Relaxed crystal structures

TiF6 (C2/m), relaxed in r2SCAN+rVV10:
{"group": "C2/m", "cell": {"a": 8.01, "b": 5.592, "c": 4.084, "beta": 108.57}, "sites": [["Ti", "2a", 0, 0, 0], ["F", "4i", 0.2201, 0, 0.9829], ["F", "8j", 0.0749, 0.2429, 0.3544]]}

HgW7F48 (Pm), relaxed in r2SCAN+rVV10:
{"group": "Pm", "cell": {"a": 9.218, "b": 8.422, "c": 9.747, "beta": 90.07}, "sites": [["Hg", "1a", 0.1265, 0, 0.0449], ["F", "1a", 0.2497, 0, 0.2027], ["F", "1a", 1.003, 0, 0.8878], ["F", "2c", 0.2446, 0.1596, 0.9623], ["F", "2c", 0.009, 0.1598, 0.1283], ["W", "1a", 0.1264, 0, 0.5431], ["F", "1a", 0.0075, 0, 0.3917], ["F", "1a", 0.2449, 0, 0.6954], ["F", "2c", 0.0125, 0.1541, 0.6229], ["F", "2c", 0.2401, 0.1544, 0.4643], ["W", "1a", 0.6275, 0, 0.2069], ["F", "1a", 0.5079, 0, 0.3582], ["F", "1a", 0.7444, 0, 0.054], ["F", "2c", 0.5141, 0.1549, 0.128], ["F", "2c", 0.7416, 0.154, 0.2862], ["W", "1a", 0.6267, 0, 0.7074], ["F", "1a", 0.5099, 0, 0.8601], ["F", "1a", 0.7437, 0, 0.5542], ["F", "2c", 0.5124, 0.1543, 0.6287], ["F", "2c", 0.7415, 0.1543, 0.7853], ["W", "1b", 0.873, 0.5, 0.4581], ["F", "1b", 0.991, 0.5, 0.6104], ["F", "1b", 0.7559, 0.5, 0.3048], ["F", "2c", 0.9873, 0.3458, 0.3791], ["F", "2c", 0.7589, 0.3456, 0.5362], ["W", "1b", 0.8735, 0.5, 0.9578], ["F", "1b", 0.9909, 0.5, 0.1107], ["F", "1b", 0.7548, 0.5, 0.8054], ["F", "2c", 0.9875, 0.3462, 0.8785], ["F", "2c", 0.7597, 0.3454, 0.0362], ["W", "1b", 0.3734, 0.5, 0.2923], ["F", "1b", 0.491, 0.5, 0.14], ["F", "1b", 0.2566, 0.5, 0.4458], ["F", "2c", 0.4879, 0.3459, 0.3715], ["F", "2c", 0.2592, 0.3457, 0.2145], ["W", "1b", 0.3722, 0.5, 0.7919], ["F", "1b", 0.4917, 0.5, 0.6411], ["F", "1b", 0.2545, 0.5, 0.9447], ["F", "2c", 0.4852, 0.3453, 0.8722], ["F", "2c", 0.2583, 0.3457, 0.7133]]}

PtW7F48 (Pm), relaxed in r2SCAN+rVV10:
{"group": "Pm", "cell": {"a": 9.208, "b": 8.431, "c": 9.74, "beta": 90.12}, "sites": [["Pt", "1a", 0.1268, 0, 0.0434], ["F", "1a", 0.2472, 0, 0.1988], ["F", "1a", 0.0061, 0, 0.8884], ["F", "2c", 0.2406, 0.157, 0.9645], ["F", "2c", 0.013, 0.1569, 0.1229], ["W", "1a", 0.1261, 0, 0.5424], ["F", "1a", 0.0077, 0, 0.3902], ["F", "1a", 0.2441, 0, 0.6955], ["F", "2c", 0.0119, 0.154, 0.6216], ["F", "2c", 0.2402, 0.1544, 0.4643], ["W", "1a", 0.627, 0, 0.2074], ["F", "1a", 0.5082, 0, 0.359], ["F", "1a", 0.7456, 0, 0.0552], ["F", "2c", 0.5137, 0.1544, 0.1275], ["F", "2c", 0.7411, 0.1541, 0.2865], ["W", "1a", 0.6261, 0, 0.708], ["F", "1a", 0.5078, 0, 0.86], ["F", "1a", 0.7436, 0, 0.5551], ["F", "2c", 0.5119, 0.1541, 0.6285], ["F", "2c", 0.7403, 0.1543, 0.7865], ["W", "1b", 0.8732, 0.5, 0.4581], ["F", "1b", 0.9914, 0.5, 0.6105], ["F", "1b", 0.7556, 0.5, 0.3047], ["F", "2c", 0.9873, 0.346, 0.3789], ["F", "2c", 0.759, 0.3457, 0.5362], ["W", "1b", 0.874, 0.5, 0.958], ["F", "1b", 0.9918, 0.5, 0.1109], ["F", "1b", 0.7563, 0.5, 0.8047], ["F", "2c", 0.9883, 0.3458, 0.8794], ["F", "2c", 0.7598, 0.3458, 0.0362], ["W", "1b", 0.373, 0.5, 0.2913], ["F", "1b", 0.4912, 0.5, 0.1393], ["F", "1b", 0.2556, 0.5, 0.4443], ["F", "2c", 0.4873, 0.346, 0.3708], ["F", "2c", 0.2589, 0.3456, 0.2128], ["W", "1b", 0.3733, 0.5, 0.7912], ["F", "1b", 0.4918, 0.5, 0.6396], ["F", "1b", 0.2558, 0.5, 0.9443], ["F", "2c", 0.487, 0.3458, 0.8712], ["F", "2c", 0.259, 0.3457, 0.713]]}
